Relaxed crystal structures

AgScO2 (R-3m), relaxed in r2SCAN:
{"group": "R-3m", "cell": {"a": 3.204, "c": 18.604}, "sites": [["Ag", "3a", 0, 0, 0], ["Sc", "3b", 0, 0, 0.5], ["O", "6c", 0, 0, 0.1116]]}

ScAsO4 (I41/amd), relaxed in r2SCAN:
{"group": "I4_1/amd", "origin": 2, "cell": {"a": 6.726, "c": 6.119}, "sites": [["Sc", "4a", 0, 0.75, 0.125], ["As", "4b", 0, 0.25, 0.375], ["O", "16h", 0, 0.4368, 0.1917]]}

ScTaO4 (P2/c), relaxed in r2SCAN:
{"group": "P2/c", "cell": {"a": 4.807, "b": 5.69, "c": 5.11, "beta": 91.41}, "sites": [["Sc", "2f", 0.5, 0.6771, 0.25], ["Ta", "2e", 0, 0.1778, 0.25], ["O", "4g", 0.2176, 0.8932, 0.4354], ["O", "4g", 0.2642, 0.3841, 0.4056]]}

AuScO2 (R-3m), relaxed in r2SCAN:
{"group": "R-3m", "cell": {"a": 3.236, "c": 18.254}, "sites": [["Au", "3a", 0, 0, 0], ["Sc", "3b", 0, 0, 0.5], ["O", "6c", 0, 0, 0.112]]}

AgScO2 (R-3m), relaxed in HSE06:
{"group": "R-3m", "cell": {"a": 3.217, "c": 18.545}, "sites": [["Ag", "3a", 0, 0, 0], ["Sc", "3b", 0, 0, 0.5], ["O", "6c", 0, 0, 0.1119]]}

ScSbO4 (Cmmm), relaxed in r2SCAN:
{"group": "Cmmm", "cell": {"a": 6.88, "b": 6.598, "c": 3.136}, "sites": [["Sc", "2a", 0, 0, 0], ["Sb", "2c", 0.5, 0, 0.5], ["O", "4g", 0.3129, 0, 0], ["O", "4j", 0, 0.205, 0.5]]}

ScSbO4 (I41md), relaxed in r2SCAN:
{"group": "I4_1md", "cell": {"a": 6.675, "c": 6.382}, "sites": [["Sc", "4a", 0, 0, 0], ["Sb", "4a", 0, 0, 0.5173], ["O", "8b", 0, 0.3059, 0.9934], ["O", "8b", 0, 0.3074, 0.5236]]}

ScTaO4 (Cmmm), relaxed in r2SCAN:
{"group": "Cmmm", "cell": {"a": 6.859, "b": 6.659, "c": 3.119}, "sites": [["Sc", "2a", 0, 0, 0], ["Ta", "2c", 0.5, 0, 0.5], ["O", "4g", 0.3136, 0, 0], ["O", "4j", 0, 0.2064, 0.5]]}

ScSbO4 (P2/c), relaxed in r2SCAN:
{"group": "P2/c", "cell": {"a": 4.783, "b": 5.657, "c": 5.177, "beta": 92.67}, "sites": [["Sc", "2f", 0.5, 0.6636, 0.25], ["Sb", "2e", 0, 0.1629, 0.25], ["O", "4g", 0.2198, 0.8955, 0.4343], ["O", "4g", 0.264, 0.3843, 0.4068]]}

ScAlO3 (R3m), relaxed in r2SCAN:
{"group": "R3m", "cell": {"a": 3.203, "c": 17.505}, "sites": [["Sc", "3a", 0, 0, 0], ["Al", "3a", 0, 0, 0.4969], ["O", "3a", 0, 0, 0.1591], ["O", "3a", 0, 0, 0.3883], ["O", "3a", 0, 0, 0.6034]]}

Sc2Ge2O7 (C2/m), relaxed in r2SCAN:
{"group": "C2/m", "cell": {"a": 6.568, "b": 8.7, "c": 4.921, "beta": 102.69}, "sites": [["Sc", "4g", 0, 0.3094, 0], ["Ge", "4i", 0.2368, 0, 0.4037], ["O", "2c", 0, 0, 0.5], ["O", "4i", 0.4128, 0, 0.7295], ["O", "8j", 0.2382, 0.1669, 0.2046]]}
